Relaxed structures from a DFT study of CCHC adsorbed on Rh(211)

They can include metastable forms and reference structures, such as a clean host or a free molecule. Learned potentials proposed many of the starting structures, and made any amorphous part.

A slab (C3HRh72), relaxed in rev-vdW-DF2 with the first 36 atoms held:
76
Lattice="10.4379 0 0 -2.0876 10.227 0 0 0 25" pbc="T T F"
Rh 9.394 0.852 6
Rh 7.307 2.557 6
Rh 5.219 4.261 6
Rh 3.131 5.966 6
Rh 1.044 7.67 6
Rh -1.044 9.375 6
Rh 3.479 0 6.778
Rh 1.392 1.704 6.778
Rh -0.696 3.409 6.778
Rh 7.654 5.114 6.778
Rh 5.567 6.818 6.778
Rh 3.479 8.523 6.778
Rh 5.915 0.852 7.556
Rh 3.827 2.557 7.556
Rh 1.74 4.261 7.556
Rh -0.348 5.966 7.556
Rh 8.002 7.67 7.556
Rh 5.915 9.375 7.556
Rh 0 0 8.334
Rh 8.35 1.704 8.334
Rh 6.263 3.409 8.334
Rh 4.175 5.114 8.334
Rh 2.088 6.818 8.334
Rh 0 8.523 8.334
Rh 2.436 0.852 9.112
Rh 0.348 2.557 9.112
Rh 8.698 4.261 9.112
Rh 6.611 5.966 9.112
Rh 4.523 7.67 9.112
Rh 2.436 9.375 9.112
Rh 6.959 0 9.89
Rh 4.871 1.704 9.89
Rh 2.783 3.409 9.89
Rh 0.696 5.114 9.89
Rh -1.392 6.818 9.89
Rh 6.959 8.523 9.89
Rh 9.373 0.857 10.623
Rh 7.288 2.549 10.648
Rh 5.211 4.255 10.648
Rh -1.042 9.357 10.632
Rh 3.125 5.96 10.653
Rh 1.03 7.651 10.661
Rh 1.388 1.699 11.383
Rh 9.731 3.377 11.419
Rh 7.641 5.09 11.41
Rh 5.552 6.795 11.401
Rh 3.459 8.495 11.403
Rh 1.352 10.191 11.43
Rh 5.9 0.848 12.175
Rh 3.825 2.574 12.169
Rh 1.739 4.253 12.183
Rh -0.349 5.948 12.188
Rh 8.002 7.657 12.163
Rh 5.907 9.375 12.175
Rh 10.405 0.007 12.9
Rh 8.304 1.691 13.002
Rh 6.254 3.418 13.037
Rh 2.073 6.818 13.045
Rh 4.177 5.134 13.051
Rh -0.023 8.53 13.199
Rh 8.678 4.197 13.705
Rh 6.602 5.947 13.701
Rh 4.549 7.67 13.705
Rh 2.459 9.359 13.717
Rh 2.483 0.868 13.775
Rh 0.306 2.541 13.845
Rh 4.864 1.682 14.42
Rh 2.8 3.437 14.43
Rh 0.651 5.049 14.428
Rh 4.846 10.192 14.418
Rh 9.022 6.704 14.495
Rh 7.019 8.581 14.478
C 0.694 0.761 14.639
C -1.289 8.627 14.791
C -1.708 9.827 15.462
H -1.994 9.877 16.52

A slab (C3HRh72), relaxed in rev-vdW-DF2 with the first 36 atoms held:
76
Lattice="10.4379 0 0 -2.0876 10.227 0 0 0 25" pbc="T T F"
Rh 9.394 0.852 6
Rh 7.307 2.557 6
Rh 5.219 4.261 6
Rh 3.131 5.966 6
Rh 1.044 7.67 6
Rh -1.044 9.375 6
Rh 3.479 0 6.778
Rh 1.392 1.704 6.778
Rh -0.696 3.409 6.778
Rh 7.654 5.114 6.778
Rh 5.567 6.818 6.778
Rh 3.479 8.523 6.778
Rh 5.915 0.852 7.556
Rh 3.827 2.557 7.556
Rh 1.74 4.261 7.556
Rh -0.348 5.966 7.556
Rh 8.002 7.67 7.556
Rh 5.915 9.375 7.556
Rh 0 0 8.334
Rh 8.35 1.704 8.334
Rh 6.263 3.409 8.334
Rh 4.175 5.114 8.334
Rh 2.088 6.818 8.334
Rh 0 8.523 8.334
Rh 2.436 0.852 9.112
Rh 0.348 2.557 9.112
Rh 8.698 4.261 9.112
Rh 6.611 5.966 9.112
Rh 4.523 7.67 9.112
Rh 2.436 9.375 9.112
Rh 6.959 0 9.89
Rh 4.871 1.704 9.89
Rh 2.783 3.409 9.89
Rh 0.696 5.114 9.89
Rh -1.392 6.818 9.89
Rh 6.959 8.523 9.89
Rh 7.309 2.541 10.638
Rh 5.209 4.257 10.637
Rh 1.037 7.662 10.649
Rh -1.051 9.365 10.65
Rh 9.387 0.836 10.65
Rh 3.122 5.949 10.654
Rh 1.369 1.681 11.407
Rh 9.716 3.388 11.417
Rh 7.648 5.096 11.39
Rh 5.544 6.787 11.41
Rh 3.457 8.499 11.397
Rh 1.37 10.202 11.398
Rh 5.906 0.843 12.18
Rh 3.813 2.544 12.153
Rh 1.732 4.255 12.184
Rh -0.352 5.963 12.183
Rh 7.99 7.655 12.187
Rh 5.908 9.372 12.177
Rh 8.349 1.668 13.01
Rh 6.26 3.376 12.991
Rh 2.083 6.805 13.037
Rh 0.003 8.523 13.037
Rh -2.076 10.224 13.041
Rh 4.178 5.114 13.095
Rh 2.424 0.839 13.706
Rh 0.321 2.527 13.706
Rh 4.494 7.693 13.707
Rh 2.411 9.352 13.69
Rh 8.748 4.24 13.837
Rh 6.592 6.041 13.795
Rh 0.684 5.063 14.427
Rh -1.368 6.847 14.431
Rh 6.929 8.544 14.426
Rh 4.81 10.193 14.417
Rh 4.842 1.716 14.456
Rh 2.756 3.388 14.467
C 4.744 3.801 14.656
C 7 4.28 14.672
C 5.808 4.45 15.426
H 5.713 4.844 16.444

A slab (C3HRh72), relaxed in rev-vdW-DF2 with the first 36 atoms held:
76
Lattice="10.4379 0 0 -2.0876 10.227 0 0 0 25" pbc="T T F"
Rh 9.394 0.852 6
Rh 7.307 2.557 6
Rh 5.219 4.261 6
Rh 3.131 5.966 6
Rh 1.044 7.67 6
Rh -1.044 9.375 6
Rh 3.479 0 6.778
Rh 1.392 1.704 6.778
Rh -0.696 3.409 6.778
Rh 7.654 5.114 6.778
Rh 5.567 6.818 6.778
Rh 3.479 8.523 6.778
Rh 5.915 0.852 7.556
Rh 3.827 2.557 7.556
Rh 1.74 4.261 7.556
Rh -0.348 5.966 7.556
Rh 8.002 7.67 7.556
Rh 5.915 9.375 7.556
Rh 0 0 8.334
Rh 8.35 1.704 8.334
Rh 6.263 3.409 8.334
Rh 4.175 5.114 8.334
Rh 2.088 6.818 8.334
Rh 0 8.523 8.334
Rh 2.436 0.852 9.112
Rh 0.348 2.557 9.112
Rh 8.698 4.261 9.112
Rh 6.611 5.966 9.112
Rh 4.523 7.67 9.112
Rh 2.436 9.375 9.112
Rh 6.959 0 9.89
Rh 4.871 1.704 9.89
Rh 2.783 3.409 9.89
Rh 0.696 5.114 9.89
Rh -1.392 6.818 9.89
Rh 6.959 8.523 9.89
Rh 9.371 0.855 10.627
Rh 7.292 2.548 10.649
Rh 1.037 7.646 10.649
Rh -1.045 9.36 10.633
Rh 5.216 4.255 10.65
Rh 3.126 5.953 10.655
Rh 1.38 1.698 11.397
Rh 9.731 3.377 11.431
Rh 7.648 5.092 11.411
Rh 5.554 6.796 11.401
Rh 3.463 8.494 11.403
Rh 1.366 10.206 11.412
Rh 5.903 0.856 12.174
Rh 3.822 2.57 12.169
Rh 1.735 4.25 12.19
Rh -0.357 5.964 12.211
Rh 8.006 7.664 12.184
Rh 5.905 9.372 12.183
Rh 8.317 10.197 12.923
Rh 8.309 1.697 13.005
Rh 2.083 6.796 13.038
Rh 0.035 8.5 12.986
Rh 6.266 3.418 13.052
Rh 4.185 5.12 13.055
Rh 8.696 4.24 13.71
Rh 6.606 5.947 13.698
Rh 4.536 7.662 13.7
Rh 2.443 9.359 13.701
Rh 2.469 0.815 13.781
Rh 0.317 2.495 13.862
Rh 4.844 1.671 14.414
Rh 2.792 3.409 14.43
Rh 0.659 5.047 14.435
Rh 4.823 10.204 14.419
Rh -1.344 6.854 14.527
Rh 6.92 8.605 14.536
C 0.692 0.648 14.652
C 8.697 8.509 15.335
C -1.842 9.899 15.634
H 8.279 10.22 16.635

A slab (C3HRh72), relaxed in rev-vdW-DF2 with the first 36 atoms held:
76
Lattice="10.4379 0 0 -2.0876 10.227 0 0 0 25" pbc="T T F"
Rh 9.394 0.852 6
Rh 7.307 2.557 6
Rh 5.219 4.261 6
Rh 3.131 5.966 6
Rh 1.044 7.67 6
Rh -1.044 9.375 6
Rh 3.479 0 6.778
Rh 1.392 1.704 6.778
Rh -0.696 3.409 6.778
Rh 7.654 5.114 6.778
Rh 5.567 6.818 6.778
Rh 3.479 8.523 6.778
Rh 5.915 0.852 7.556
Rh 3.827 2.557 7.556
Rh 1.74 4.261 7.556
Rh -0.348 5.966 7.556
Rh 8.002 7.67 7.556
Rh 5.915 9.375 7.556
Rh 0 0 8.334
Rh 8.35 1.704 8.334
Rh 6.263 3.409 8.334
Rh 4.175 5.114 8.334
Rh 2.088 6.818 8.334
Rh 0 8.523 8.334
Rh 2.436 0.852 9.112
Rh 0.348 2.557 9.112
Rh 8.698 4.261 9.112
Rh 6.611 5.966 9.112
Rh 4.523 7.67 9.112
Rh 2.436 9.375 9.112
Rh 6.959 0 9.89
Rh 4.871 1.704 9.89
Rh 2.783 3.409 9.89
Rh 0.696 5.114 9.89
Rh -1.392 6.818 9.89
Rh 6.959 8.523 9.89
Rh 9.376 0.835 10.647
Rh 7.293 2.544 10.648
Rh 5.222 4.264 10.632
Rh 1.036 7.652 10.649
Rh 3.119 5.951 10.653
Rh -1.052 9.357 10.663
Rh 1.378 1.681 11.398
Rh 9.721 3.384 11.392
Rh 7.645 5.095 11.402
Rh 5.551 6.796 11.4
Rh 3.459 8.495 11.4
Rh 1.371 10.203 11.404
Rh 5.906 0.852 12.172
Rh 3.834 2.574 12.156
Rh 1.737 4.265 12.176
Rh -0.361 5.991 12.205
Rh 7.987 7.655 12.191
Rh 5.922 9.369 12.187
Rh 8.345 1.683 13.021
Rh 6.253 3.402 13.03
Rh 4.172 5.117 13.033
Rh 2.069 6.82 13.029
Rh 10.401 0.008 13.076
Rh -0.006 8.502 13.167
Rh 0.332 2.586 13.697
Rh 8.669 4.188 13.683
Rh 6.574 5.905 13.686
Rh 4.521 7.657 13.693
Rh 2.473 9.357 13.706
Rh 2.476 0.893 13.789
Rh 4.859 1.674 14.41
Rh 2.754 3.395 14.41
Rh 0.66 5.063 14.42
Rh 4.835 10.197 14.418
Rh 9.028 6.657 14.515
C -0.785 9.769 14.526
Rh 6.843 8.498 14.552
C 8.434 8.076 15.587
C -1.602 9.424 15.65
H -1.814 10.119 16.469
